Relaxed structures from a DFT study of BHN(C(CH3)(NCH(CH3)2))(CH(CH3)2) adsorbed on Cu(111)

They can include metastable forms and reference structures, such as a clean host or a free molecule. Learned potentials proposed many of the starting structures, and made any amorphous part.

A slab (BC8Cu100H18N2), relaxed in rev-vdW-DF2 with the first 50 atoms held:
129
Lattice="12.7551 0 0 -6.3776 11.0463 0 0 0 25" pbc="T T F"
Cu 1.275 0.736 6
Cu 3.826 0.736 6
Cu 6.378 0.736 6
Cu 8.929 0.736 6
Cu 11.48 0.736 6
Cu 0 2.946 6
Cu 2.551 2.946 6
Cu 5.102 2.946 6
Cu 7.653 2.946 6
Cu 10.204 2.946 6
Cu -1.276 5.155 6
Cu 1.275 5.155 6
Cu 3.826 5.155 6
Cu 6.378 5.155 6
Cu 8.929 5.155 6
Cu -2.551 7.364 6
Cu 0 7.364 6
Cu 2.551 7.364 6
Cu 5.102 7.364 6
Cu 7.653 7.364 6
Cu -3.827 9.573 6
Cu -1.276 9.573 6
Cu 1.275 9.573 6
Cu 3.826 9.573 6
Cu 6.378 9.573 6
Cu 0 0 8.083
Cu 2.551 0 8.083
Cu 5.102 0 8.083
Cu 7.653 0 8.083
Cu 10.204 0 8.083
Cu -1.276 2.209 8.083
Cu 1.276 2.209 8.083
Cu 3.826 2.209 8.083
Cu 6.378 2.209 8.083
Cu 8.929 2.209 8.083
Cu -2.551 4.418 8.083
Cu 0 4.418 8.083
Cu 2.551 4.418 8.083
Cu 5.102 4.418 8.083
Cu 7.653 4.418 8.083
Cu -3.827 6.628 8.083
Cu -1.276 6.628 8.083
Cu 1.275 6.628 8.083
Cu 3.826 6.628 8.083
Cu 6.378 6.628 8.083
Cu -5.102 8.837 8.083
Cu -2.551 8.837 8.083
Cu 0 8.837 8.083
Cu 2.551 8.837 8.083
Cu 5.102 8.837 8.083
Cu -0.007 1.481 10.137
Cu 5.103 1.479 10.142
Cu 10.198 1.477 10.15
Cu -1.281 3.691 10.147
Cu 6.369 3.685 10.15
Cu 2.545 5.894 10.131
Cu 5.097 5.887 10.142
Cu -3.829 8.102 10.146
Cu -1.281 8.103 10.149
Cu 6.378 8.103 10.139
Cu -5.102 10.312 10.133
Cu -2.56 10.317 10.142
Cu -0.008 10.313 10.146
Cu 2.547 10.315 10.148
Cu 5.101 10.312 10.141
Cu 2.547 1.517 10.191
Cu 7.649 1.476 10.154
Cu 1.29 3.676 10.191
Cu 3.8 3.669 10.188
Cu 8.923 3.687 10.153
Cu -2.557 5.897 10.155
Cu 0.002 5.888 10.152
Cu 7.649 5.896 10.151
Cu 1.28 8.093 10.17
Cu 3.81 8.095 10.166
Cu 1.25 0.726 12.15
Cu 3.837 0.743 12.176
Cu 6.375 0.741 12.218
Cu 8.921 0.746 12.219
Cu 11.464 0.737 12.207
Cu -0.041 2.944 12.192
Cu 5.114 2.941 12.214
Cu 7.648 2.951 12.222
Cu 10.187 2.951 12.217
Cu -1.29 5.16 12.218
Cu 1.242 5.164 12.247
Cu 3.845 5.166 12.199
Cu 6.377 5.158 12.212
Cu 8.92 5.161 12.221
Cu -2.569 7.372 12.222
Cu -0.048 7.378 12.214
Cu 5.133 7.378 12.188
Cu 7.653 7.372 12.216
Cu -3.835 9.578 12.203
Cu -1.289 9.583 12.216
Cu 1.262 9.593 12.204
Cu 3.825 9.595 12.199
Cu 6.371 9.58 12.208
Cu 2.545 7.378 12.254
Cu 2.542 3.016 12.515
B 2.544 5.819 13.739
H 2.554 7.081 13.92
H 2.029 1.036 14.029
N 2.37 2.98 14.572
H 4.294 7.72 14.927
C 2.078 1.582 15.001
H -0.066 1.931 15.033
N 2.746 5.261 15.068
H 4.18 1.087 15.214
C 2.531 3.935 15.448
H 5.24 6.28 15.38
H 0.431 0.297 15.518
C 0.686 1.365 15.605
C 3.229 0.887 15.733
C 4.466 6.982 15.725
H 1.769 7.836 15.69
H -3.318 10.846 15.708
C 3.191 6.237 16.128
C 2.056 7.182 16.525
H 4.853 7.524 16.601
H 0.594 1.641 16.664
H 3.338 1.186 16.784
H 1.162 6.624 16.84
C 2.469 3.678 16.939
H 3.466 5.651 17.008
H 2.022 2.711 17.152
H 3.477 3.678 17.382
H 1.87 4.444 17.449
H 2.378 7.822 17.36

A slab (BC8Cu100H18N2), relaxed in rev-vdW-DF2 with the first 50 atoms held:
129
Lattice="12.7551 0 0 -6.3776 11.0463 0 0 0 25" pbc="T T F"
Cu 1.275 0.736 6
Cu 3.826 0.736 6
Cu 6.378 0.736 6
Cu 8.929 0.736 6
Cu 11.48 0.736 6
Cu 0 2.946 6
Cu 2.551 2.946 6
Cu 5.102 2.946 6
Cu 7.653 2.946 6
Cu 10.204 2.946 6
Cu -1.276 5.155 6
Cu 1.275 5.155 6
Cu 3.826 5.155 6
Cu 6.378 5.155 6
Cu 8.929 5.155 6
Cu -2.551 7.364 6
Cu 0 7.364 6
Cu 2.551 7.364 6
Cu 5.102 7.364 6
Cu 7.653 7.364 6
Cu -3.827 9.573 6
Cu -1.276 9.573 6
Cu 1.275 9.573 6
Cu 3.826 9.573 6
Cu 6.378 9.573 6
Cu 0 0 8.083
Cu 2.551 0 8.083
Cu 5.102 0 8.083
Cu 7.653 0 8.083
Cu 10.204 0 8.083
Cu -1.276 2.209 8.083
Cu 1.276 2.209 8.083
Cu 3.826 2.209 8.083
Cu 6.378 2.209 8.083
Cu 8.929 2.209 8.083
Cu -2.551 4.418 8.083
Cu 0 4.418 8.083
Cu 2.551 4.418 8.083
Cu 5.102 4.418 8.083
Cu 7.653 4.418 8.083
Cu -3.827 6.628 8.083
Cu -1.276 6.628 8.083
Cu 1.275 6.628 8.083
Cu 3.826 6.628 8.083
Cu 6.378 6.628 8.083
Cu -5.102 8.837 8.083
Cu -2.551 8.837 8.083
Cu 0 8.837 8.083
Cu 2.551 8.837 8.083
Cu 5.102 8.837 8.083
Cu -0.006 1.476 10.148
Cu 2.55 1.473 10.133
Cu 5.097 1.478 10.141
Cu -1.285 3.688 10.15
Cu 1.268 3.69 10.134
Cu 8.921 3.683 10.149
Cu -0.006 5.901 10.142
Cu -1.284 8.107 10.146
Cu 1.269 8.101 10.149
Cu 3.816 8.106 10.142
Cu 6.374 8.102 10.142
Cu -5.106 10.312 10.143
Cu -2.554 10.31 10.14
Cu 5.088 10.318 10.141
Cu 7.644 1.477 10.152
Cu 10.195 1.479 10.152
Cu 3.833 3.72 10.195
Cu 6.376 3.694 10.154
Cu -2.56 5.896 10.152
Cu 2.585 5.885 10.209
Cu 5.084 5.883 10.169
Cu 7.644 5.897 10.151
Cu -3.853 8.092 10.178
Cu -0.007 10.312 10.151
Cu 2.537 10.317 10.15
Cu 2.525 2.934 12.146
Cu 1.265 0.747 12.211
Cu 3.814 0.74 12.202
Cu 6.368 0.736 12.217
Cu 8.915 0.745 12.219
Cu 11.464 0.751 12.216
Cu 5.106 2.924 12.195
Cu 7.645 2.948 12.219
Cu 10.196 2.948 12.222
Cu -0.019 2.951 12.205
Cu 6.37 5.142 12.248
Cu 8.938 5.139 12.211
Cu -1.283 5.161 12.219
Cu 1.249 5.17 12.178
Cu -2.551 7.372 12.21
Cu -0.017 7.375 12.216
Cu 2.519 7.39 12.219
Cu 5.062 7.397 12.193
Cu -3.83 9.598 12.202
Cu -1.289 9.582 12.216
Cu 1.258 9.584 12.223
Cu 3.805 9.59 12.207
Cu 6.356 9.617 12.179
Cu 7.646 7.382 12.259
Cu 3.864 5.191 12.512
B 6.285 6.6 13.733
H 7.368 7.249 13.92
H 2.437 3.716 14.034
N 3.921 5.018 14.57
H 6.928 9.136 14.848
H 4.293 2.39 15.017
C 2.883 4.041 15.004
N 5.676 6.525 15.055
H 1.371 5.581 15.234
H 5.199 9.188 15.271
C 4.652 5.658 15.442
H 2.648 1.969 15.534
C 3.43 2.741 15.604
C 6.198 8.918 15.642
H 0.851 3.951 15.712
C 1.694 4.659 15.744
H 8.365 7.107 15.729
C 6.24 7.458 16.098
C 7.635 7.022 16.547
H 6.436 9.567 16.499
H 3.733 2.811 16.657
H 1.894 4.896 16.798
C 4.463 5.487 16.935
H 7.637 5.978 16.894
H 5.574 7.406 16.963
H 3.898 4.586 17.156
H 3.906 6.336 17.362
H 7.977 7.663 17.373
H 5.428 5.416 17.451

A slab (BC8Cu100H18N2), relaxed in rev-vdW-DF2 with the first 50 atoms held:
129
Lattice="12.7551 0 0 -6.3776 11.0463 0 0 0 25" pbc="T T F"
Cu 1.275 0.736 6
Cu 3.826 0.736 6
Cu 6.378 0.736 6
Cu 8.929 0.736 6
Cu 11.48 0.736 6
Cu 0 2.946 6
Cu 2.551 2.946 6
Cu 5.102 2.946 6
Cu 7.653 2.946 6
Cu 10.204 2.946 6
Cu -1.276 5.155 6
Cu 1.275 5.155 6
Cu 3.826 5.155 6
Cu 6.378 5.155 6
Cu 8.929 5.155 6
Cu -2.551 7.364 6
Cu 0 7.364 6
Cu 2.551 7.364 6
Cu 5.102 7.364 6
Cu 7.653 7.364 6
Cu -3.827 9.573 6
Cu -1.276 9.573 6
Cu 1.275 9.573 6
Cu 3.826 9.573 6
Cu 6.378 9.573 6
Cu 0 0 8.083
Cu 2.551 0 8.083
Cu 5.102 0 8.083
Cu 7.653 0 8.083
Cu 10.204 0 8.083
Cu -1.276 2.209 8.083
Cu 1.276 2.209 8.083
Cu 3.826 2.209 8.083
Cu 6.378 2.209 8.083
Cu 8.929 2.209 8.083
Cu -2.551 4.418 8.083
Cu 0 4.418 8.083
Cu 2.551 4.418 8.083
Cu 5.102 4.418 8.083
Cu 7.653 4.418 8.083
Cu -3.827 6.628 8.083
Cu -1.276 6.628 8.083
Cu 1.275 6.628 8.083
Cu 3.826 6.628 8.083
Cu 6.378 6.628 8.083
Cu -5.102 8.837 8.083
Cu -2.551 8.837 8.083
Cu 0 8.837 8.083
Cu 2.551 8.837 8.083
Cu 5.102 8.837 8.083
Cu 2.545 1.475 10.148
Cu 7.644 1.481 10.143
Cu 10.199 1.475 10.146
Cu 1.265 3.687 10.146
Cu 3.82 3.681 10.15
Cu 6.374 3.684 10.144
Cu -2.559 5.889 10.149
Cu 2.546 5.891 10.148
Cu 5.102 5.891 10.138
Cu 7.646 5.896 10.146
Cu -3.832 8.101 10.146
Cu -1.282 8.097 10.144
Cu 1.269 8.104 10.149
Cu 3.825 8.099 10.133
Cu -2.56 10.318 10.144
Cu -0.005 10.315 10.145
Cu 2.546 10.318 10.136
Cu 0.001 1.477 10.151
Cu 5.075 1.467 10.177
Cu -1.285 3.685 10.153
Cu 8.922 3.684 10.152
Cu -0.007 5.893 10.152
Cu 6.382 8.142 10.205
Cu -5.125 10.308 10.168
Cu 5.134 10.307 10.2
Cu 3.796 9.574 12.15
Cu 6.382 0.743 12.205
Cu 8.913 0.745 12.206
Cu 1.244 0.764 12.24
Cu 11.45 0.77 12.206
Cu -0.015 2.96 12.217
Cu 2.531 2.989 12.2
Cu 5.098 2.968 12.206
Cu 7.641 2.953 12.216
Cu 10.187 2.958 12.224
Cu -1.288 5.161 12.22
Cu 1.262 5.168 12.218
Cu 3.819 5.166 12.215
Cu 6.367 5.157 12.212
Cu 8.918 5.155 12.217
Cu 5.09 7.35 12.173
Cu 7.649 7.345 12.212
Cu -2.56 7.361 12.209
Cu -0.008 7.364 12.22
Cu 2.536 7.363 12.204
Cu -3.833 9.55 12.199
Cu -1.265 9.556 12.19
Cu 1.266 9.577 12.214
Cu 3.825 0.748 12.256
Cu 6.417 9.607 12.517
B -3.915 11.01 13.731
H 3.535 0.629 13.916
H 4.478 8.976 14.04
N 6.313 9.707 14.574
H -1.393 10.454 14.899
H 10.51 0.196 14.979
C 4.965 9.237 15.009
N -4.288 10.548 15.061
H 5.645 7.194 15.28
H -2.146 8.91 15.369
C -5.537 10.059 15.447
H 3.015 9.98 15.535
C 4.058 10.328 15.588
H 3.83 1.648 15.687
H 3.951 7.48 15.729
C -1.932 9.935 15.706
C 4.964 7.908 15.769
C -3.217 10.658 16.117
C 3.405 1.067 16.519
H -1.259 9.88 16.575
H 4.267 10.594 16.634
H 2.472 1.558 16.833
H 5.25 7.994 16.826
C 6.967 9.996 16.938
H -3.58 10.12 16.997
H 5.905 9.908 17.152
H 4.118 1.106 17.355
H 7.466 9.124 17.389
H -5.419 10.9 17.44

A slab (BC8Cu100H18N2), relaxed in rev-vdW-DF2 with the first 50 atoms held:
129
Lattice="12.7551 0 0 -6.3776 11.0463 0 0 0 25" pbc="T T F"
Cu 1.275 0.736 6
Cu 3.826 0.736 6
Cu 6.378 0.736 6
Cu 8.929 0.736 6
Cu 11.48 0.736 6
Cu 0 2.946 6
Cu 2.551 2.946 6
Cu 5.102 2.946 6
Cu 7.653 2.946 6
Cu 10.204 2.946 6
Cu -1.276 5.155 6
Cu 1.275 5.155 6
Cu 3.826 5.155 6
Cu 6.378 5.155 6
Cu 8.929 5.155 6
Cu -2.551 7.364 6
Cu 0 7.364 6
Cu 2.551 7.364 6
Cu 5.102 7.364 6
Cu 7.653 7.364 6
Cu -3.827 9.573 6
Cu -1.276 9.573 6
Cu 1.275 9.573 6
Cu 3.826 9.573 6
Cu 6.378 9.573 6
Cu 0 0 8.083
Cu 2.551 0 8.083
Cu 5.102 0 8.083
Cu 7.653 0 8.083
Cu 10.204 0 8.083
Cu -1.276 2.209 8.083
Cu 1.276 2.209 8.083
Cu 3.826 2.209 8.083
Cu 6.378 2.209 8.083
Cu 8.929 2.209 8.083
Cu -2.551 4.418 8.083
Cu 0 4.418 8.083
Cu 2.551 4.418 8.083
Cu 5.102 4.418 8.083
Cu 7.653 4.418 8.083
Cu -3.827 6.628 8.083
Cu -1.276 6.628 8.083
Cu 1.275 6.628 8.083
Cu 3.826 6.628 8.083
Cu 6.378 6.628 8.083
Cu -5.102 8.837 8.083
Cu -2.551 8.837 8.083
Cu 0 8.837 8.083
Cu 2.551 8.837 8.083
Cu 5.102 8.837 8.083
Cu -0.002 1.476 10.142
Cu 2.549 1.478 10.139
Cu 5.091 1.476 10.135
Cu 7.645 1.475 10.144
Cu 10.2 1.478 10.148
Cu 1.265 3.688 10.139
Cu 6.375 3.69 10.14
Cu -0.004 5.895 10.149
Cu 7.647 5.898 10.148
Cu 1.272 8.097 10.142
Cu 3.824 8.104 10.132
Cu -5.105 10.311 10.144
Cu -2.558 10.311 10.145
Cu -0.009 10.313 10.143
Cu -1.281 3.685 10.152
Cu 3.818 3.726 10.191
Cu 8.925 3.686 10.152
Cu -2.556 5.896 10.152
Cu 2.565 5.879 10.188
Cu 5.076 5.885 10.192
Cu -3.834 8.105 10.152
Cu -1.285 8.106 10.152
Cu 6.367 8.094 10.152
Cu 2.558 10.303 10.168
Cu 5.089 10.304 10.168
Cu 1.268 0.745 12.212
Cu 3.813 0.74 12.201
Cu 6.362 0.743 12.211
Cu 8.913 0.757 12.202
Cu 11.476 0.756 12.201
Cu -0.017 2.948 12.214
Cu 2.517 2.945 12.17
Cu 5.104 2.94 12.152
Cu 7.649 2.949 12.211
Cu 10.195 2.954 12.219
Cu 1.241 5.148 12.206
Cu -1.291 5.16 12.218
Cu 6.394 5.154 12.204
Cu 8.925 5.16 12.222
Cu -2.562 7.369 12.221
Cu -0.02 7.366 12.21
Cu 2.51 7.373 12.205
Cu 5.111 7.374 12.243
Cu 7.648 7.368 12.218
Cu -3.829 9.581 12.217
Cu -1.296 9.581 12.219
Cu 1.226 9.586 12.195
Cu 6.408 9.588 12.204
Cu 3.814 9.588 12.257
Cu 3.813 5.223 12.514
B 3.815 8.026 13.741
H 3.867 9.286 13.927
H 4.182 3.223 14.033
N 3.91 5.178 14.572
H 2.123 9.979 14.922
C 4.153 3.771 15.004
H 6.31 4.023 15.009
N 3.587 7.469 15.068
H 2.033 3.364 15.241
C 3.76 6.136 15.447
H 1.124 8.572 15.363
H 5.746 2.433 15.563
C 5.538 3.514 15.608
H 3.104 2.02 15.69
C 2.982 3.114 15.741
C 1.92 9.245 15.715
H 4.645 10.009 15.713
C 3.165 8.456 16.127
C 4.326 9.36 16.542
H 1.544 9.797 16.591
H 5.649 3.831 16.654
H 2.903 3.392 16.801
C 3.799 5.876 16.939
H 5.198 8.77 16.862
H 2.86 7.874 17
H 4.219 4.898 17.154
H 2.788 5.903 17.375
H 4.017 10.005 17.377
H 4.414 6.625 17.454
